Relaxed structures: Fd-3m YPt2(100) on C2/m Ni3Sn4(100)

3 cells of YPt2(100) on 4 of Ni3Sn4(100), with [011] along [001]; the film is strained by −0.2% and −3.6% in the plane and +2.2% along its normal. The learned potential PET-MAD placed the film on the substrate, for up to three pairs of terminations. DFT then relaxed up to 6 Å on each side of the interface, with the rest of the substrate held and the rest of the film rigid, and the same atoms of each slab alone.

The interface (24 Ni, 42 Pt, 32 Sn and 21 Y atoms), relaxed in r2SCAN+rVV10:
119
Lattice="0 5.2005 0 -16.1625 0 0 0 0 38.4" pbc="T T F"
Sn -14.145 0.593 7.108
Sn -10.104 0.593 7.108
Sn -6.063 0.593 7.108
Sn -2.023 0.593 7.108
Sn -12.126 3.583 8.043
Sn -8.085 3.583 8.043
Sn -4.044 3.583 8.043
Sn -0.004 3.583 8.043
Ni -12.125 1.033 8.826
Ni -8.085 1.033 8.826
Ni -4.044 1.033 8.826
Ni -0.004 1.033 8.826
Ni -14.143 4.712 9.559
Ni -10.102 4.712 9.559
Ni -6.061 4.712 9.559
Ni -2.021 4.712 9.559
Sn -14.145 2.146 10.006
Sn -10.104 2.146 10.006
Sn -6.064 2.146 10.006
Sn -2.023 2.146 10.006
Sn -12.123 4.986 11.175
Sn -8.082 4.986 11.175
Sn -4.042 4.986 11.175
Sn -0.001 4.986 11.175
Ni -14.143 3.622 12.052
Ni -10.102 3.622 12.052
Ni -6.062 3.622 12.052
Ni -2.021 3.622 12.052
Sn -16.145 2.247 12.892
Sn -12.14 2.248 12.892
Sn -8.054 2.218 12.906
Sn -4.069 2.218 12.905
Sn -10.116 5.13 14.016
Sn -2.005 5.13 14.016
Sn -6.061 5.053 14.102
Sn -14.141 5.16 14.065
Ni -10.085 2.562 14.539
Ni -2.037 2.562 14.537
Ni -14.142 2.621 14.63
Ni -6.061 2.471 14.709
Ni -8.062 0.977 15.316
Ni -4.059 0.978 15.315
Ni -16.108 1.138 15.299
Ni -12.175 1.138 15.3
Sn -8.071 3.606 16.013
Sn -4.051 3.606 16.012
Sn -16.143 3.769 15.972
Sn -12.138 3.768 15.972
Sn -10.097 1.215 16.814
Sn -2.022 1.215 16.811
Sn -6.059 1.085 17.213
Sn -14.14 1.641 17.245
Ni -12.077 0.333 17.869
Ni -0.043 0.335 17.869
Ni -8.325 5.036 18.118
Ni -3.79 5.034 18.118
Pt -8.453 2.434 18.491
Pt -3.666 2.433 18.489
Pt -14.14 4.041 18.465
Y -11.371 3.117 19.113
Y -0.75 3.117 19.11
Y -6.059 3.691 19.299
Pt -10.122 0.567 19.934
Pt -1.996 0.565 19.934
Pt -15.434 0.609 20.221
Pt -12.846 0.604 20.224
Pt -7.483 0.759 20.367
Pt -4.634 0.759 20.366
Y -14.143 3.199 21.148
Y -8.778 3.394 21.171
Y -3.342 3.393 21.17
Pt -11.405 2.064 21.984
Pt -0.719 2.063 21.983
Pt -6.059 2.13 22.116
Pt -11.394 4.694 22.179
Pt -0.72 4.693 22.176
Pt -6.058 4.734 22.273
Y -8.752 0.744 23.124
Y -3.36 0.744 23.123
Y -14.136 0.656 23.16
Pt -15.486 3.283 24.068
Pt -12.792 3.283 24.065
Pt -10.098 3.283 24.068
Pt -7.404 3.283 24.065
Pt -4.71 3.283 24.068
Pt -2.017 3.283 24.065
Y -11.445 0.68 25.023
Y -6.058 0.68 25.023
Y -0.67 0.68 25.023
Pt -14.138 1.98 26.015
Pt -8.75 1.98 26.015
Pt -3.363 1.98 26.015
Pt -14.136 4.581 26.019
Pt -8.749 4.581 26.019
Pt -3.361 4.581 26.019
Y -11.541 3.276 26.967
Y -6.153 3.276 26.967
Y -0.766 3.276 26.967
Pt -15.638 0.678 27.841
Pt -10.251 0.678 27.841
Pt -4.863 0.678 27.841
Pt -12.932 0.683 28.082
Pt -7.544 0.683 28.082
Pt -2.157 0.683 28.082
Y -14.284 3.268 28.804
Y -8.897 3.268 28.804
Y -3.509 3.268 28.804
Pt -11.381 1.97 29.924
Pt -5.993 1.97 29.924
Pt -0.606 1.97 29.924
Pt -11.4 4.503 29.854
Pt -6.013 4.503 29.854
Pt -0.625 4.503 29.854
Y -14.301 0.664 30.865
Y -8.914 0.664 30.865
Y -3.526 0.664 30.865
Pt -13.321 3.26 31.328
Pt -7.934 3.26 31.328
Pt -2.546 3.26 31.328

The strained slab of Fd-3m YPt2(100) alone (42 Pt and 21 Y atoms), relaxed in r2SCAN+rVV10:
63
Lattice="0 5.2005 0 -16.1625 0 0 0 0 25.92" pbc="T T F"
Pt -14.14 2.55 6.689
Pt -8.752 2.55 6.689
Pt -3.365 2.55 6.689
Y -11.448 3.452 7.184
Y -6.061 3.453 7.184
Y -0.674 3.451 7.184
Pt -15.44 0.678 8.124
Pt -12.842 0.674 8.124
Pt -10.053 0.678 8.124
Pt -7.454 0.674 8.124
Pt -4.665 0.678 8.124
Pt -2.067 0.673 8.124
Y -14.143 3.449 9.194
Y -8.756 3.449 9.194
Y -3.369 3.449 9.194
Pt -11.452 2.154 9.926
Pt -6.064 2.154 9.925
Pt -0.677 2.153 9.926
Pt -11.447 4.773 10.151
Pt -6.059 4.773 10.151
Pt -0.671 4.772 10.15
Y -14.138 0.794 11.123
Y -8.75 0.794 11.123
Y -3.362 0.794 11.123
Pt -15.487 3.331 12.014
Pt -12.793 3.331 12.011
Pt -10.099 3.331 12.014
Pt -7.406 3.331 12.011
Pt -4.712 3.331 12.014
Pt -2.018 3.331 12.011
Y -11.447 0.728 12.969
Y -6.059 0.728 12.969
Y -0.671 0.728 12.969
Pt -14.139 2.028 13.961
Pt -8.751 2.028 13.961
Pt -3.364 2.028 13.961
Pt -14.138 4.629 13.965
Pt -8.75 4.629 13.965
Pt -3.363 4.629 13.965
Y -11.542 3.324 14.913
Y -6.154 3.324 14.913
Y -0.767 3.324 14.913
Pt -15.64 0.726 15.787
Pt -10.252 0.726 15.787
Pt -4.865 0.726 15.787
Pt -12.933 0.731 16.028
Pt -7.546 0.731 16.028
Pt -2.158 0.731 16.028
Y -14.286 3.316 16.75
Y -8.898 3.316 16.75
Y -3.511 3.316 16.75
Pt -11.402 4.551 17.8
Pt -6.014 4.551 17.8
Pt -0.627 4.551 17.8
Pt -11.382 2.018 17.87
Pt -5.995 2.018 17.87
Pt -0.607 2.018 17.87
Y -14.302 0.712 18.811
Y -8.915 0.712 18.811
Y -3.527 0.712 18.811
Pt -13.322 3.308 19.274
Pt -7.935 3.308 19.274
Pt -2.547 3.308 19.274

The interface (24 Ni, 42 Pt, 32 Sn and 21 Y atoms), relaxed in r2SCAN+rVV10:
119
Lattice="0 5.2005 0 -16.1625 0 0 0 0 38.4" pbc="T T F"
Sn -14.145 0.593 7.15
Sn -10.104 0.593 7.15
Sn -6.063 0.593 7.15
Sn -2.023 0.593 7.15
Sn -12.126 3.583 8.085
Sn -8.085 3.583 8.085
Sn -4.044 3.583 8.085
Sn -0.004 3.583 8.085
Ni -12.125 1.033 8.868
Ni -8.085 1.033 8.868
Ni -4.044 1.033 8.868
Ni -0.004 1.033 8.868
Ni -14.143 4.712 9.601
Ni -10.102 4.712 9.601
Ni -6.061 4.712 9.601
Ni -2.021 4.712 9.601
Sn -14.145 2.146 10.048
Sn -10.104 2.146 10.048
Sn -6.064 2.146 10.048
Sn -2.023 2.146 10.048
Sn -12.123 4.986 11.217
Sn -8.082 4.986 11.217
Sn -4.042 4.986 11.217
Sn -0.001 4.986 11.217
Ni -14.143 3.622 12.094
Ni -10.102 3.622 12.094
Ni -6.062 3.622 12.094
Ni -2.021 3.622 12.094
Sn -8.08 2.229 12.937
Sn -4.042 2.235 12.923
Sn -0.003 2.229 12.937
Sn -12.123 2.259 12.899
Sn -6.058 5.108 14.078
Sn -2.025 5.108 14.078
Sn -14.148 5.151 14.115
Sn -10.097 5.151 14.115
Ni -14.171 2.554 14.637
Ni -10.074 2.554 14.637
Ni -6.088 2.514 14.668
Ni -1.994 2.514 14.668
Ni -4.041 0.992 15.238
Ni -12.123 1.153 15.232
Ni -16.154 1.058 15.428
Ni -8.091 1.059 15.426
Sn -16.157 3.72 15.932
Sn -8.087 3.72 15.931
Sn -12.123 3.761 15.922
Sn -4.042 3.523 16.028
Sn -5.929 1.113 17.014
Sn -2.153 1.113 17.012
Sn -14.494 1.696 17.422
Sn -9.746 1.696 17.424
Ni -12.119 0.571 17.58
Ni -4.04 4.856 18.047
Ni -14.786 4.298 18.114
Ni -9.455 4.298 18.115
Y -6.743 3.605 18.811
Y -1.335 3.604 18.812
Y -12.12 3.291 18.949
Pt -16.109 0.818 19.703
Pt -8.13 0.821 19.699
Pt -5.387 0.925 19.741
Pt -2.689 0.927 19.737
Pt -13.485 0.632 19.802
Pt -10.754 0.631 19.805
Y -4.039 3.472 20.686
Y -14.824 3.361 20.785
Y -9.417 3.361 20.785
Pt -6.768 2.335 21.531
Pt -1.31 2.333 21.532
Pt -12.12 2.134 21.639
Pt -12.123 4.756 21.838
Pt -6.726 4.946 21.82
Pt -1.359 4.944 21.819
Y -14.83 0.795 22.72
Y -9.416 0.795 22.721
Y -4.042 0.868 22.662
Pt -8.08 3.412 23.637
Pt -5.395 3.409 23.622
Pt -2.691 3.407 23.619
Pt -0.006 3.415 23.64
Pt -13.469 3.364 23.659
Pt -10.779 3.366 23.663
Y -12.123 0.811 24.595
Y -6.736 0.811 24.595
Y -1.348 0.811 24.595
Pt -14.816 2.111 25.588
Pt -9.428 2.111 25.588
Pt -4.041 2.111 25.588
Pt -14.815 4.712 25.592
Pt -9.427 4.712 25.592
Pt -4.04 4.712 25.592
Y -12.114 3.41 26.576
Y -6.726 3.41 26.576
Y -1.339 3.41 26.576
Pt -16.147 0.814 27.511
Pt -13.463 0.814 27.495
Pt -10.76 0.814 27.511
Pt -8.075 0.814 27.495
Pt -5.372 0.814 27.511
Pt -2.687 0.814 27.495
Y -14.807 3.409 28.572
Y -9.419 3.409 28.572
Y -4.032 3.409 28.572
Pt -12.121 2.108 29.404
Pt -6.734 2.108 29.404
Pt -1.346 2.108 29.404
Pt -12.121 4.697 29.382
Pt -6.734 4.697 29.382
Pt -1.346 4.697 29.382
Y -14.797 0.815 30.774
Y -9.41 0.815 30.774
Y -4.022 0.815 30.774
Pt -16.087 3.415 31.249
Pt -10.7 3.415 31.249
Pt -5.312 3.415 31.249
Pt -13.517 3.414 31.266
Pt -8.129 3.414 31.266
Pt -2.742 3.414 31.266

The strained slab of Fd-3m YPt2(100) alone (42 Pt and 21 Y atoms), relaxed in r2SCAN+rVV10:
63
Lattice="0 5.2005 0 -16.1625 0 0 0 0 25.6" pbc="T T F"
Y -12.132 3.215 6.63
Y -6.752 3.204 6.632
Y -1.357 3.588 6.617
Pt -16.114 0.694 7.483
Pt -2.773 0.696 7.499
Pt -13.551 0.879 7.506
Pt -10.726 0.86 7.478
Pt -8.164 0.85 7.494
Pt -5.336 0.871 7.49
Y -14.828 3.392 8.526
Y -9.439 3.368 8.542
Y -4.047 3.383 8.524
Pt -1.349 2.304 9.189
Pt -12.123 4.477 9.193
Pt -6.742 4.474 9.195
Pt -12.12 1.874 9.573
Pt -6.742 1.872 9.57
Pt -1.35 4.907 9.572
Y -14.82 0.793 10.472
Y -9.433 0.777 10.477
Y -4.046 0.786 10.472
Pt -2.696 3.348 11.349
Pt -13.471 3.431 11.348
Pt -10.795 3.428 11.366
Pt -8.081 3.425 11.355
Pt -5.405 3.429 11.36
Pt -0.018 3.351 11.361
Y -12.126 0.793 12.319
Y -6.738 0.793 12.319
Y -1.351 0.793 12.319
Pt -14.818 2.093 13.311
Pt -9.431 2.093 13.311
Pt -4.043 2.093 13.311
Pt -14.817 4.694 13.315
Pt -9.429 4.694 13.315
Pt -4.042 4.694 13.315
Y -12.116 3.392 14.299
Y -6.728 3.392 14.299
Y -1.341 3.392 14.299
Pt -16.149 0.796 15.234
Pt -13.465 0.796 15.218
Pt -10.762 0.796 15.234
Pt -8.077 0.796 15.218
Pt -5.374 0.796 15.234
Pt -2.69 0.796 15.218
Y -14.809 3.391 16.296
Y -9.421 3.391 16.296
Y -4.034 3.391 16.296
Pt -12.123 2.09 17.127
Pt -6.736 2.09 17.127
Pt -1.348 2.09 17.127
Pt -12.123 4.678 17.106
Pt -6.736 4.678 17.106
Pt -1.348 4.678 17.106
Y -14.8 0.796 18.498
Y -9.412 0.796 18.498
Y -4.025 0.796 18.498
Pt -16.089 3.397 18.973
Pt -13.519 3.396 18.99
Pt -10.702 3.397 18.973
Pt -8.132 3.396 18.99
Pt -5.314 3.397 18.973
Pt -2.744 3.396 18.99

The interface (24 Ni, 42 Pt, 32 Sn and 21 Y atoms), relaxed in r2SCAN+rVV10:
119
Lattice="0 5.2005 0 -16.1625 0 0 0 0 38.4" pbc="T T F"
Sn -14.145 0.593 7.123
Sn -10.104 0.593 7.123
Sn -6.063 0.593 7.123
Sn -2.023 0.593 7.123
Sn -12.126 3.583 8.058
Sn -8.085 3.583 8.058
Sn -4.044 3.583 8.058
Sn -0.004 3.583 8.058
Ni -12.125 1.033 8.842
Ni -8.085 1.033 8.842
Ni -4.044 1.033 8.842
Ni -0.004 1.033 8.842
Ni -14.143 4.712 9.575
Ni -10.102 4.712 9.575
Ni -6.061 4.712 9.575
Ni -2.021 4.712 9.575
Sn -14.145 2.146 10.022
Sn -10.104 2.146 10.022
Sn -6.064 2.146 10.022
Sn -2.023 2.146 10.022
Sn -12.123 4.986 11.191
Sn -8.082 4.986 11.191
Sn -4.042 4.986 11.191
Sn -0.001 4.986 11.191
Ni -14.143 3.622 12.068
Ni -10.102 3.622 12.068
Ni -6.062 3.622 12.068
Ni -2.021 3.622 12.068
Sn 0 2.21 12.83
Sn -12.092 2.227 12.894
Sn -8.081 2.234 12.938
Sn -4.072 2.226 12.894
Sn -14.096 5.154 14.04
Sn -2.067 5.154 14.039
Sn -10.061 5.138 14.087
Sn -6.101 5.137 14.088
Ni -14.091 2.56 14.565
Ni -10.093 2.583 14.639
Ni -6.069 2.582 14.64
Ni -2.073 2.558 14.564
Ni 0 1.042 15.179
Ni -12.128 1.062 15.348
Ni -4.033 1.059 15.349
Ni -8.081 1.08 15.405
Sn -0.003 3.606 15.712
Sn -12.112 3.719 15.96
Sn -4.048 3.715 15.96
Sn -8.081 3.717 16.137
Sn -5.984 1.45 16.989
Sn -10.176 1.452 16.988
Sn -14.215 1.577 17.039
Sn -1.94 1.568 17.042
Ni -16.151 0.012 17.471
Ni -12.391 0.164 17.919
Ni -3.768 0.16 17.916
Ni -8.078 0.213 18.036
Pt -12.157 2.925 18.622
Pt -3.989 2.922 18.623
Pt -14.826 3.534 18.841
Pt -1.32 3.533 18.834
Pt -9.461 3.27 18.895
Pt -6.683 3.275 18.895
Y -16.155 1.021 19.744
Y -10.61 0.647 19.836
Y -5.537 0.65 19.837
Pt -13.238 4.801 20.517
Pt -2.906 4.802 20.514
Pt -8.074 4.734 20.669
Pt -13.476 2.211 20.863
Pt -8.07 2.165 20.925
Pt -2.665 2.212 20.863
Y -10.805 3.294 21.741
Y -5.338 3.296 21.74
Y -16.154 3.468 21.674
Pt -14.792 0.671 22.632
Pt -1.353 0.67 22.634
Pt -12.121 0.714 22.682
Pt -9.411 0.677 22.705
Pt -6.735 0.676 22.707
Pt -4.025 0.715 22.678
Y -13.495 3.317 23.632
Y -8.072 3.311 23.649
Y -2.65 3.317 23.632
Pt -16.151 1.994 24.614
Pt -10.763 1.994 24.614
Pt -5.375 1.994 24.614
Pt -16.152 4.594 24.61
Pt -10.764 4.594 24.61
Pt -5.377 4.594 24.61
Y -13.457 0.695 25.607
Y -8.07 0.695 25.607
Y -2.682 0.695 25.607
Pt -14.812 3.31 26.575
Pt -12.129 3.321 26.56
Pt -9.425 3.31 26.575
Pt -6.742 3.321 26.56
Pt -4.037 3.31 26.575
Pt -1.354 3.321 26.56
Y -16.151 0.65 27.43
Y -10.763 0.65 27.43
Y -5.376 0.65 27.43
Pt -13.451 1.736 28.317
Pt -8.063 1.736 28.317
Pt -2.676 1.736 28.317
Pt -13.478 4.343 28.739
Pt -8.09 4.343 28.739
Pt -2.703 4.343 28.739
Y -10.781 3.242 29.363
Y -5.394 3.242 29.363
Y -0.006 3.242 29.363
Pt -12.069 0.737 30.434
Pt -6.682 0.737 30.434
Pt -1.294 0.737 30.434
Pt -14.906 0.755 30.403
Pt -9.519 0.755 30.403
Pt -4.131 0.755 30.403
Y -13.478 3.067 31.294
Y -8.091 3.067 31.294
Y -2.703 3.067 31.294

The strained slab of Fd-3m YPt2(100) alone (42 Pt and 21 Y atoms), relaxed in r2SCAN+rVV10:
63
Lattice="0 5.2005 0 -16.1625 0 0 0 0 25.6" pbc="T T F"
Pt -14.807 3.259 6.594
Pt -9.419 3.259 6.594
Pt -4.032 3.258 6.594
Pt -12.029 3.254 6.651
Pt -6.641 3.255 6.652
Pt -1.254 3.256 6.652
Y -16.132 0.657 7.174
Y -10.745 0.657 7.174
Y -5.356 0.657 7.174
Pt -13.469 1.957 8.467
Pt -8.082 1.952 8.463
Pt -2.693 1.956 8.467
Pt -13.463 4.535 8.486
Pt -8.075 4.53 8.49
Pt -2.689 4.534 8.486
Y -16.079 3.256 9.327
Y -10.692 3.255 9.326
Y -5.304 3.255 9.326
Pt -11.915 0.66 10.209
Pt -6.527 0.66 10.208
Pt -1.14 0.659 10.208
Pt -14.59 0.657 10.521
Pt -9.202 0.658 10.521
Pt -3.815 0.658 10.521
Y -13.376 3.258 11.341
Y -7.989 3.258 11.342
Y -2.601 3.258 11.341
Pt -16.148 1.956 12.3
Pt -10.76 1.956 12.3
Pt -5.373 1.956 12.3
Pt -16.149 4.556 12.297
Pt -10.761 4.556 12.297
Pt -5.374 4.556 12.297
Y -13.454 0.657 13.294
Y -8.067 0.657 13.294
Y -2.679 0.657 13.294
Pt -12.126 3.283 14.247
Pt -6.739 3.283 14.247
Pt -1.351 3.283 14.247
Pt -14.809 3.272 14.261
Pt -9.422 3.272 14.261
Pt -4.034 3.272 14.261
Y -16.148 0.612 15.116
Y -10.76 0.612 15.116
Y -5.373 0.612 15.116
Pt -13.448 1.698 16.003
Pt -8.06 1.698 16.003
Pt -2.673 1.698 16.003
Pt -13.475 4.305 16.425
Pt -8.087 4.305 16.425
Pt -2.7 4.305 16.425
Y -10.779 3.204 17.049
Y -5.391 3.204 17.049
Y -0.004 3.204 17.049
Pt -14.904 0.717 18.089
Pt -12.066 0.699 18.121
Pt -9.516 0.717 18.089
Pt -6.679 0.699 18.121
Pt -4.129 0.717 18.089
Pt -1.291 0.699 18.121
Y -13.475 3.029 18.98
Y -8.088 3.029 18.98
Y -2.7 3.029 18.98
